Relaxed surfaces of LiBF10N6Ge6 (P-3)

Miller indices refer to the conventional cell with roughly a = 5.3 Å, c = 27.2 Å. A slab's termination, or an adsorbate's site, needn't be the most stable one. Unless it was free, the lattice is the bulk crystal's, which may come from another functional.

A (0001) slab (2 B, 20 F, 12 Ge, 2 Li and 12 N atoms), relaxed in r2SCAN+rVV10:
48
Lattice="5.3143 0 0 -2.6571 4.6023 0 0 0 38.8218" pbc="T T F"
F 3.543 0.001 7.614
F 0.886 1.533 7.614
F 3.542 3.068 7.614
Ge 3.543 0 9.325
Ge 0.886 1.534 9.325
Ge -1.772 3.068 9.325
N 1.772 0 9.86
N -0.885 1.534 9.86
N 1.771 3.068 9.86
F 3.563 0.081 12.559
F 0.946 1.476 12.559
F 3.462 3.045 12.559
Ge 3.547 0.009 14.268
Ge 0.891 1.526 14.268
Ge 3.533 3.068 14.268
N 0 3.068 14.729
N 0 0 14.817
N 2.657 1.534 14.853
F 0.899 2.098 17.4
F -1.289 2.775 17.4
F 0.391 4.331 17.4
Li 2.657 1.534 17.67
B 0 3.068 17.869
F 0 3.068 19.262
F 2.657 1.534 19.559
B 2.657 1.534 20.952
Li 0 3.068 21.152
F 2.266 0.271 21.421
F 3.946 1.827 21.421
F 1.758 2.504 21.421
N 0 0 24.005
N 0 3.068 23.969
N 2.657 1.534 24.093
Ge -0.876 1.535 24.553
Ge 1.766 3.076 24.553
Ge -0.89 4.594 24.553
F -0.805 1.557 26.263
F 1.711 3.127 26.263
F -0.906 4.521 26.263
N 3.543 0 28.962
N 0.886 1.534 28.962
N -1.772 3.068 28.962
Ge 1.771 0 29.497
Ge -0.885 1.534 29.497
Ge 1.771 3.068 29.497
F -0.885 1.534 31.208
F 1.771 3.069 31.208
F -0.886 4.601 31.208

A (0001) slab (4 B, 40 F, 24 Ge, 4 Li and 24 N atoms), relaxed in r2SCAN+rVV10 with the first 50 atoms held:
96
Lattice="5.3143 0 0 -2.6571 4.6023 0 0 0 66.1157" pbc="T T F"
F 0 3.068 19.183
F 2.657 1.534 19.638
B 2.657 1.534 21.05
Li 0 3.068 21.105
F 2.218 0.273 21.517
F 3.968 1.784 21.517
F 1.785 2.545 21.517
N 0 0 24.329
N 0 3.068 24.309
N 2.657 1.534 24.368
Ge -0.881 1.534 24.895
Ge 1.769 3.072 24.895
Ge -0.888 4.598 24.895
F -0.853 1.547 26.62
F 1.744 3.09 26.62
F -0.891 4.568 26.62
N 3.543 0 29.506
N 0.886 1.534 29.506
N -1.772 3.068 29.506
Ge 1.771 0 30.067
Ge -0.886 1.534 30.067
Ge 1.771 3.068 30.067
F 1.771 0 31.792
F -0.885 1.534 31.792
F 1.771 3.069 31.792
F 3.543 0 34.324
F 0.886 1.534 34.324
F -1.772 3.068 34.324
Ge 3.543 0 36.049
Ge 0.886 1.534 36.049
Ge -1.771 3.068 36.049
N 1.771 0 36.61
N -0.886 1.534 36.61
N 1.771 3.068 36.61
F 3.548 0.034 39.496
F 0.913 1.512 39.496
F 3.511 3.056 39.496
Ge 3.545 0.004 41.22
Ge 0.888 1.53 41.22
Ge 3.539 3.068 41.22
N 0 3.068 41.748
N 0 0 41.787
N 2.657 1.534 41.806
F 0.872 2.058 44.599
F -1.311 2.818 44.599
F 0.439 4.329 44.599
Li 2.657 1.534 45.01
B 0 3.068 45.066
F 0 3.068 46.477
F 2.657 1.534 46.932
F 3.543 0.001 7.523
F 0.886 1.533 7.523
F 3.542 3.068 7.523
Ge 3.543 0 9.233
Ge 0.886 1.534 9.233
Ge -1.772 3.068 9.233
N 1.771 0 9.768
N -0.885 1.534 9.768
N 1.771 3.068 9.768
F 3.563 0.061 12.457
F 0.929 1.486 12.457
F 3.48 3.055 12.457
Ge 3.547 0.007 14.167
Ge 0.89 1.527 14.167
Ge 3.535 3.068 14.167
N 0 3.068 14.643
N 0 0 14.717
N 2.657 1.534 14.736
F 0.944 2.14 17.33
F -1.276 2.714 17.33
F 0.332 4.35 17.33
Li 2.657 1.534 17.737
B 0 3.068 17.788
B 2.657 1.534 48.328
Li 0 3.068 48.378
F 2.326 0.252 48.786
F 3.933 1.888 48.786
F 1.713 2.462 48.786
N 0 0 51.399
N 0 3.068 51.38
N 2.657 1.534 51.473
Ge -0.877 1.534 51.949
Ge 1.767 3.075 51.949
Ge -0.89 4.595 51.949
F -0.823 1.547 53.658
F 1.729 3.116 53.658
F -0.906 4.541 53.658
N 3.543 0 56.348
N 0.886 1.534 56.348
N -1.772 3.068 56.348
Ge 1.771 0 56.882
Ge -0.886 1.534 56.882
Ge 1.771 3.068 56.882
F -0.885 1.534 58.593
F 1.771 3.069 58.593
F -0.886 4.601 58.593
